Relaxed point defects in Al3VSiCrO12 (P-1)

Each is one defect in a periodic cell, named by the atoms that it adds and removes. Nearby atoms may have rearranged, and its site needn't be the most stable one. Unless it was free, the lattice is the bulk crystal's, which may come from another functional.

One interstitial Cu atom (Al12Cr4CuO48Si4V4, net moment 2.7 μB), relaxed in r2SCAN with the lattice free:
73
Lattice="4.915 7.4632 0.1207 3.8075 -1.4104 8.4343 17.8798 7.3892 0.1121" pbc="T T T"
O 4.521 2.994 0.562
O 16.116 7.761 0.617
O 9.586 7.87 0.633
O 15.977 10.384 0.691
O 11.173 5.739 0.78
Al 6.538 5.847 0.767
Al 13.151 5.84 0.897
O 4.726 5.672 0.983
O 8.505 5.589 1.292
Si 16.405 6.445 1.444
Si 9.863 6.533 1.407
O 19.923 12.982 1.446
V 4.966 3.529 2.041
O 6.531 4.4 2.059
V 16.385 10.876 2.203
O 17.9 11.826 2.192
O 13.063 7.118 2.254
O 6.528 7.244 2.305
Al 8.273 4.217 2.43
O 13.161 9.885 2.414
O 19.604 9.825 2.486
Al 19.656 11.656 2.654
O 5.305 2.126 2.875
O 10.063 4.159 2.9
O 10.138 6.739 3.043
O 16.748 9.495 3.023
O 16.593 6.701 3.096
O 21.444 11.543 3.104
Cr 13.237 8.432 3.217
Cr 19.705 8.396 3.299
O 3.263 0.888 3.928
Al 5.183 0.718 4.055
O 8.124 5.097 4.112
O 14.647 8.334 4.102
O 14.624 5.033 4.157
Al 16.466 8.125 4.237
Al 10.097 5.325 4.388
O 11.928 5.019 4.548
O 11.984 8.425 4.463
O 18.513 8.386 4.521
Al 21.433 12.73 4.539
O 23.353 12.553 4.712
Cr 6.915 5.068 5.332
Cr 13.327 5.112 5.379
O 5.178 1.932 5.532
O 10.034 6.764 5.515
O 9.872 3.92 5.574
O 16.504 6.717 5.552
O 16.603 9.355 5.681
O 21.247 11.343 5.844
Al 6.983 1.793 5.981
O 7.011 3.64 6.134
Al 18.35 9.294 6.205
O 20.08 6.216 6.336
V 10.246 2.549 6.437
O 13.583 3.638 6.358
O 13.663 6.324 6.409
O 8.696 1.671 6.453
O 20.092 9.05 6.577
V 21.698 9.841 6.642
O 6.692 0.487 7.169
Si 10.232 7.027 7.174
Si 16.687 7.019 7.19
Cu 15.196 4.451 7.266
O 18.102 7.867 7.336
O 21.895 7.834 7.601
O 15.418 7.848 7.705
Al 13.57 7.7 7.846
O 10.662 3.109 7.916
O 16.804 5.554 7.892
Al 20.058 7.609 7.854
O 10.448 5.709 8.004
O 22.114 10.481 8.096
